Relaxed structures from a DFT study of Al(CH3CH(CH3)O)(CH3)2 adsorbed on Al-terminated γ-TiAl(110)

They can include metastable forms and reference structures, such as a clean host or a free molecule. Learned potentials proposed many of the starting structures, and made any amorphous part.

A slab (Al49C5H13OTi36), relaxed in rev-vdW-DF2 with the first 48 atoms held:
104
Lattice="12.1905 0 0 -4.0635 11.2331 0 0 0 27.5" pbc="T T F"
Al 0 1.404 6
Al 4.064 1.404 6
Al 8.127 1.404 6
Al 0 4.212 6
Al 4.064 4.212 6
Al 8.127 4.212 6
Al 0 7.021 6
Al 4.064 7.021 6
Al 8.127 7.021 6
Al 0 9.829 6
Al 4.064 9.829 6
Al 8.127 9.829 6
Ti 2.032 0 7.404
Ti 6.095 0 7.404
Ti 10.159 0 7.404
Ti 2.032 2.808 7.404
Ti 6.095 2.808 7.404
Ti 10.159 2.808 7.404
Ti -2.032 5.617 7.404
Ti 2.032 5.617 7.404
Ti 6.095 5.617 7.404
Ti -2.032 8.425 7.404
Ti 2.032 8.425 7.404
Ti 6.095 8.425 7.404
Al 0 1.404 8.808
Al 4.064 1.404 8.808
Al 8.127 1.404 8.808
Al 0 4.212 8.808
Al 4.064 4.212 8.808
Al 8.127 4.212 8.808
Al 0 7.021 8.808
Al 4.064 7.021 8.808
Al 8.127 7.021 8.808
Al 0 9.829 8.808
Al 4.064 9.829 8.808
Al 8.127 9.829 8.808
Ti 2.032 0 10.212
Ti 6.095 0 10.212
Ti 10.159 0 10.212
Ti 2.032 2.808 10.212
Ti 6.095 2.808 10.212
Ti 10.159 2.808 10.212
Ti -2.032 5.617 10.212
Ti 2.032 5.617 10.212
Ti 6.095 5.617 10.212
Ti -2.032 8.425 10.212
Ti 2.032 8.425 10.212
Ti 6.095 8.425 10.212
Al 0.001 1.417 11.645
Al 4.067 1.405 11.625
Al 8.123 1.405 11.625
Al 4.075 4.221 11.646
Al 8.116 4.217 11.65
Al -0.002 7.009 11.635
Al 4.067 7.018 11.63
Al 8.126 7.017 11.628
Al -0.003 9.826 11.629
Al 4.063 9.826 11.631
Al 8.132 9.835 11.631
Al -0.001 4.201 11.652
Ti 2.029 0.009 13.04
Ti 10.166 0.002 13.039
Ti 6.09 2.82 13.049
Ti -2.021 8.42 13.039
Ti 2.012 8.415 13.04
Ti 6.107 8.432 13.022
Ti 2.029 11.228 13.025
Ti 2.09 2.819 13.083
Ti 10.097 2.816 13.091
Ti 2.035 5.599 13.062
Ti 6.093 5.622 13.106
Ti 10.153 5.597 13.064
Al 4.083 1.373 14.34
Al 8.111 1.369 14.336
Al 4.042 7.047 14.324
Al 8.142 7.041 14.32
Al 4.058 9.819 14.346
Al 0.002 1.418 14.361
Al 0.004 4.196 14.385
Al -0.002 7.006 14.369
Al -0.001 9.823 14.351
Al 8.136 9.833 14.356
Al 4.026 4.213 14.607
Al 8.158 4.191 14.567
Al 5.985 5.396 15.929
O 7.486 4.343 16.323
H 3.546 3.327 16.706
C 4.261 4.168 16.759
H 9.273 2.393 17.073
H 10.052 4.86 17.059
H 3.762 4.962 17.333
H 4.952 7.347 17.309
H 6.711 7.496 17.266
H 5.084 3.749 17.37
C 5.889 6.767 17.36
H 7.608 2.012 17.605
C 8.095 4.128 17.634
H 8.967 6.118 17.711
C 8.476 2.664 17.784
C 9.277 5.068 17.814
H 7.313 4.379 18.372
H 5.941 6.328 18.372
H 8.849 2.474 18.801
H 9.721 4.934 18.812

A slab (Al49C5H13OTi36), relaxed in rev-vdW-DF2 with the first 48 atoms held:
104
Lattice="12.1905 0 0 -4.0635 11.2331 0 0 0 27.5" pbc="T T F"
Al 0 1.404 6
Al 4.064 1.404 6
Al 8.127 1.404 6
Al 0 4.212 6
Al 4.064 4.212 6
Al 8.127 4.212 6
Al 0 7.021 6
Al 4.064 7.021 6
Al 8.127 7.021 6
Al 0 9.829 6
Al 4.064 9.829 6
Al 8.127 9.829 6
Ti 2.032 0 7.404
Ti 6.095 0 7.404
Ti 10.159 0 7.404
Ti 2.032 2.808 7.404
Ti 6.095 2.808 7.404
Ti 10.159 2.808 7.404
Ti -2.032 5.617 7.404
Ti 2.032 5.617 7.404
Ti 6.095 5.617 7.404
Ti -2.032 8.425 7.404
Ti 2.032 8.425 7.404
Ti 6.095 8.425 7.404
Al 0 1.404 8.808
Al 4.064 1.404 8.808
Al 8.127 1.404 8.808
Al 0 4.212 8.808
Al 4.064 4.212 8.808
Al 8.127 4.212 8.808
Al 0 7.021 8.808
Al 4.064 7.021 8.808
Al 8.127 7.021 8.808
Al 0 9.829 8.808
Al 4.064 9.829 8.808
Al 8.127 9.829 8.808
Ti 2.032 0 10.212
Ti 6.095 0 10.212
Ti 10.159 0 10.212
Ti 2.032 2.808 10.212
Ti 6.095 2.808 10.212
Ti 10.159 2.808 10.212
Ti -2.032 5.617 10.212
Ti 2.032 5.617 10.212
Ti 6.095 5.617 10.212
Ti -2.032 8.425 10.212
Ti 2.032 8.425 10.212
Ti 6.095 8.425 10.212
Al 0 1.417 11.645
Al 4.068 1.405 11.625
Al 8.123 1.405 11.626
Al 4.075 4.221 11.646
Al 8.116 4.217 11.65
Al -0.002 7.009 11.635
Al 4.067 7.018 11.63
Al 8.126 7.018 11.628
Al -0.002 9.826 11.63
Al 4.063 9.826 11.631
Al 8.132 9.835 11.631
Al -0.001 4.201 11.652
Ti 2.029 0.009 13.04
Ti 10.165 0.003 13.039
Ti 6.091 2.82 13.05
Ti -2.021 8.42 13.039
Ti 2.013 8.415 13.04
Ti 6.106 8.432 13.022
Ti 2.03 11.228 13.025
Ti 2.09 2.819 13.083
Ti 10.098 2.816 13.091
Ti 2.035 5.599 13.062
Ti 6.093 5.621 13.106
Ti 10.153 5.597 13.064
Al 4.083 1.372 14.339
Al 8.111 1.37 14.338
Al 4.042 7.047 14.324
Al 8.142 7.042 14.318
Al 4.059 9.819 14.347
Al 0.002 1.418 14.361
Al 0.004 4.197 14.386
Al -0.002 7.006 14.369
Al 0 9.823 14.351
Al 8.135 9.833 14.356
Al 4.024 4.212 14.609
Al 8.158 4.193 14.568
Al 5.984 5.396 15.928
O 7.491 4.351 16.326
H 3.56 3.307 16.708
C 4.265 4.157 16.758
H 10.023 5.035 17.046
H 9.401 2.522 17.051
H 6.659 7.526 17.247
H 3.759 4.944 17.336
H 4.907 7.314 17.317
H 5.096 3.747 17.364
C 5.865 6.768 17.356
H 7.775 2.032 17.613
C 8.122 4.176 17.633
H 8.863 6.219 17.709
C 8.601 2.74 17.776
C 9.241 5.191 17.807
H 7.33 4.372 18.376
H 5.947 6.335 18.369
H 9.003 2.577 18.787
H 9.7 5.085 18.802

A slab (Al49C5H13OTi36), relaxed in rev-vdW-DF2 with the first 48 atoms held:
104
Lattice="12.1905 0 0 -4.0635 11.2331 0 0 0 27.5" pbc="T T F"
Al 0 1.404 6
Al 4.064 1.404 6
Al 8.127 1.404 6
Al 0 4.212 6
Al 4.064 4.212 6
Al 8.127 4.212 6
Al 0 7.021 6
Al 4.064 7.021 6
Al 8.127 7.021 6
Al 0 9.829 6
Al 4.064 9.829 6
Al 8.127 9.829 6
Ti 2.032 0 7.404
Ti 6.095 0 7.404
Ti 10.159 0 7.404
Ti 2.032 2.808 7.404
Ti 6.095 2.808 7.404
Ti 10.159 2.808 7.404
Ti -2.032 5.617 7.404
Ti 2.032 5.617 7.404
Ti 6.095 5.617 7.404
Ti -2.032 8.425 7.404
Ti 2.032 8.425 7.404
Ti 6.095 8.425 7.404
Al 0 1.404 8.808
Al 4.064 1.404 8.808
Al 8.127 1.404 8.808
Al 0 4.212 8.808
Al 4.064 4.212 8.808
Al 8.127 4.212 8.808
Al 0 7.021 8.808
Al 4.064 7.021 8.808
Al 8.127 7.021 8.808
Al 0 9.829 8.808
Al 4.064 9.829 8.808
Al 8.127 9.829 8.808
Ti 2.032 0 10.212
Ti 6.095 0 10.212
Ti 10.159 0 10.212
Ti 2.032 2.808 10.212
Ti 6.095 2.808 10.212
Ti 10.159 2.808 10.212
Ti -2.032 5.617 10.212
Ti 2.032 5.617 10.212
Ti 6.095 5.617 10.212
Ti -2.032 8.425 10.212
Ti 2.032 8.425 10.212
Ti 6.095 8.425 10.212
Al 8.137 1.397 11.646
Al -0.003 4.21 11.626
Al 4.064 4.199 11.645
Al 8.132 4.213 11.625
Al 0.003 7.023 11.629
Al 4.06 7.015 11.632
Al 8.13 7.024 11.631
Al 0.001 9.841 11.635
Al 4.065 9.832 11.63
Al 8.124 9.832 11.629
Al -0.012 1.398 11.65
Al 4.064 1.415 11.652
Ti 10.149 2.796 13.05
Ti -2.026 5.621 13.025
Ti 2.034 5.609 13.039
Ti 6.091 5.614 13.04
Ti -2.012 8.435 13.04
Ti 2.019 8.429 13.039
Ti 6.09 8.417 13.022
Ti 2.026 0.019 13.064
Ti 6.1 0.018 13.062
Ti 1.974 2.798 13.092
Ti 6.156 2.8 13.082
Ti 6.089 11.228 13.105
Al -0.015 4.241 14.336
Al 8.148 4.249 14.341
Al 8.135 7.033 14.346
Al 4.038 9.804 14.326
Al 8.138 9.806 14.318
Al 4.072 1.42 14.386
Al 4.066 4.199 14.361
Al 0.002 7.024 14.353
Al 4.056 7.016 14.355
Al 0.004 9.844 14.369
Al 0.031 1.421 14.566
Al 8.089 1.407 14.608
Al 10.046 0.222 15.929
O 11.549 1.273 16.322
H 7.607 2.29 16.705
C 8.324 1.451 16.759
H 1.917 0.71 17.05
H 1.18 3.189 17.066
H 7.826 0.657 17.335
H 6.696 9.346 17.261
H 4.939 9.511 17.31
H 9.146 1.873 17.369
C 5.881 10.083 17.359
C -0.025 1.475 17.631
H -0.474 3.6 17.608
H -3.252 10.703 17.703
C 1.14 0.514 17.807
C 0.383 2.932 17.781
H 11.381 1.238 18.371
H 5.939 10.52 18.371
H 1.589 0.639 18.804
H 0.764 3.114 18.797

A slab (Al49C5H13OTi36), relaxed in rev-vdW-DF2 with the first 48 atoms held:
104
Lattice="12.1905 0 0 -4.0635 11.2331 0 0 0 27.5" pbc="T T F"
Al 0 1.404 6
Al 4.064 1.404 6
Al 8.127 1.404 6
Al 0 4.212 6
Al 4.064 4.212 6
Al 8.127 4.212 6
Al 0 7.021 6
Al 4.064 7.021 6
Al 8.127 7.021 6
Al 0 9.829 6
Al 4.064 9.829 6
Al 8.127 9.829 6
Ti 2.032 0 7.404
Ti 6.095 0 7.404
Ti 10.159 0 7.404
Ti 2.032 2.808 7.404
Ti 6.095 2.808 7.404
Ti 10.159 2.808 7.404
Ti -2.032 5.617 7.404
Ti 2.032 5.617 7.404
Ti 6.095 5.617 7.404
Ti -2.032 8.425 7.404
Ti 2.032 8.425 7.404
Ti 6.095 8.425 7.404
Al 0 1.404 8.808
Al 4.064 1.404 8.808
Al 8.127 1.404 8.808
Al 0 4.212 8.808
Al 4.064 4.212 8.808
Al 8.127 4.212 8.808
Al 0 7.021 8.808
Al 4.064 7.021 8.808
Al 8.127 7.021 8.808
Al 0 9.829 8.808
Al 4.064 9.829 8.808
Al 8.127 9.829 8.808
Ti 2.032 0 10.212
Ti 6.095 0 10.212
Ti 10.159 0 10.212
Ti 2.032 2.808 10.212
Ti 6.095 2.808 10.212
Ti 10.159 2.808 10.212
Ti -2.032 5.617 10.212
Ti 2.032 5.617 10.212
Ti 6.095 5.617 10.212
Ti -2.032 8.425 10.212
Ti 2.032 8.425 10.212
Ti 6.095 8.425 10.212
Al 0.001 1.414 11.634
Al 4.066 1.408 11.628
Al 8.124 1.406 11.63
Al 4.075 4.207 11.649
Al 8.117 4.204 11.645
Al -0.001 7.008 11.644
Al 4.067 7.02 11.629
Al 8.124 7.021 11.625
Al -0.005 9.823 11.631
Al 4.064 9.831 11.631
Al 8.129 9.831 11.63
Al 0 4.223 11.651
Ti 2.023 0.004 13.039
Ti 10.176 0.007 13.04
Ti 6.107 5.607 13.046
Ti -2.028 8.417 13.04
Ti 2.024 8.423 13.038
Ti 6.096 8.43 13.027
Ti 2.022 11.224 13.021
Ti 2.033 2.823 13.061
Ti 6.103 2.803 13.11
Ti 10.154 2.823 13.061
Ti 2.086 5.609 13.091
Ti 10.104 5.606 13.08
Al 4.052 1.383 14.319
Al 8.145 1.376 14.327
Al 4.075 7.055 14.346
Al 8.11 7.052 14.339
Al 4.068 9.838 14.347
Al 0 1.416 14.369
Al -0.004 4.225 14.389
Al -0.003 7.007 14.361
Al -0.008 9.826 14.356
Al 8.128 9.834 14.352
Al 4.041 4.228 14.523
Al 8.164 4.208 14.605
Al 6.181 3.074 15.953
O 4.661 4.128 16.292
C 7.965 4.257 16.749
H 8.687 5.092 16.693
H 2.466 2.838 17.115
H 3.121 5.238 17.06
H 5.479 0.968 17.291
H 7.24 1.116 17.298
H 8.466 3.449 17.302
C 6.304 1.695 17.372
C 3.836 4.486 17.445
H 7.161 4.675 17.381
C 3.061 3.272 17.934
H 5.246 5.992 18.114
H 3.74 2.501 18.323
H 6.273 2.133 18.385
C 4.695 5.13 18.518
H 2.371 3.567 18.739
H 5.414 4.409 18.937
H 4.058 5.486 19.341

A slab (Al49C5H13OTi36), relaxed in rev-vdW-DF2 with the first 48 atoms held:
104
Lattice="12.1905 0 0 -4.0635 11.2331 0 0 0 27.5" pbc="T T F"
Al 0 1.404 6
Al 4.064 1.404 6
Al 8.127 1.404 6
Al 0 4.212 6
Al 4.064 4.212 6
Al 8.127 4.212 6
Al 0 7.021 6
Al 4.064 7.021 6
Al 8.127 7.021 6
Al 0 9.829 6
Al 4.064 9.829 6
Al 8.127 9.829 6
Ti 2.032 0 7.404
Ti 6.095 0 7.404
Ti 10.159 0 7.404
Ti 2.032 2.808 7.404
Ti 6.095 2.808 7.404
Ti 10.159 2.808 7.404
Ti -2.032 5.617 7.404
Ti 2.032 5.617 7.404
Ti 6.095 5.617 7.404
Ti -2.032 8.425 7.404
Ti 2.032 8.425 7.404
Ti 6.095 8.425 7.404
Al 0 1.404 8.808
Al 4.064 1.404 8.808
Al 8.127 1.404 8.808
Al 0 4.212 8.808
Al 4.064 4.212 8.808
Al 8.127 4.212 8.808
Al 0 7.021 8.808
Al 4.064 7.021 8.808
Al 8.127 7.021 8.808
Al 0 9.829 8.808
Al 4.064 9.829 8.808
Al 8.127 9.829 8.808
Ti 2.032 0 10.212
Ti 6.095 0 10.212
Ti 10.159 0 10.212
Ti 2.032 2.808 10.212
Ti 6.095 2.808 10.212
Ti 10.159 2.808 10.212
Ti -2.032 5.617 10.212
Ti 2.032 5.617 10.212
Ti 6.095 5.617 10.212
Ti -2.032 8.425 10.212
Ti 2.032 8.425 10.212
Ti 6.095 8.425 10.212
Al -0.003 1.402 11.629
Al 4.061 1.401 11.631
Al 8.13 1.41 11.631
Al 0.002 4.214 11.629
Al 4.06 4.212 11.624
Al 8.127 4.226 11.644
Al 0.013 7.027 11.649
Al 4.054 7.029 11.644
Al 0.004 9.826 11.629
Al 4.062 9.827 11.63
Al 8.125 9.819 11.635
Al 8.126 7.01 11.651
Ti 6.101 0.01 13.021
Ti 2.026 2.804 13.027
Ti 6.1 2.812 13.039
Ti 10.155 2.814 13.039
Ti 2.047 5.626 13.046
Ti -2.05 11.224 13.041
Ti 6.106 11.23 13.04
Ti -1.981 5.626 13.092
Ti 6.038 5.626 13.08
Ti -2.03 8.41 13.061
Ti 2.042 8.431 13.109
Ti 6.089 8.41 13.062
Al 4.057 1.393 14.347
Al 0.01 4.183 14.345
Al 4.044 4.177 14.341
Al -0.007 9.853 14.319
Al 4.085 9.856 14.329
Al -0.003 1.4 14.353
Al 8.132 1.409 14.355
Al 8.123 4.225 14.361
Al 8.12 7.009 14.389
Al 8.121 9.816 14.369
Al -0.023 7.008 14.52
Al 4.098 7.023 14.605
Al 2.117 8.157 15.955
O 0.599 7.099 16.288
H 4.635 6.159 16.689
C 3.902 6.984 16.751
H -0.934 5.973 17.047
H -1.602 8.369 17.129
H 4.396 7.796 17.304
H 3.155 10.127 17.302
H 1.392 10.255 17.295
H 3.107 6.552 17.385
C -0.222 6.725 17.439
C 2.225 9.537 17.375
C -1.004 7.929 17.941
H 1.197 5.22 18.09
H -0.329 8.7 18.339
H 2.199 9.097 18.387
C 0.642 6.075 18.504
H -1.691 7.621 18.744
H 1.357 6.795 18.93
H 0.007 5.706 19.324
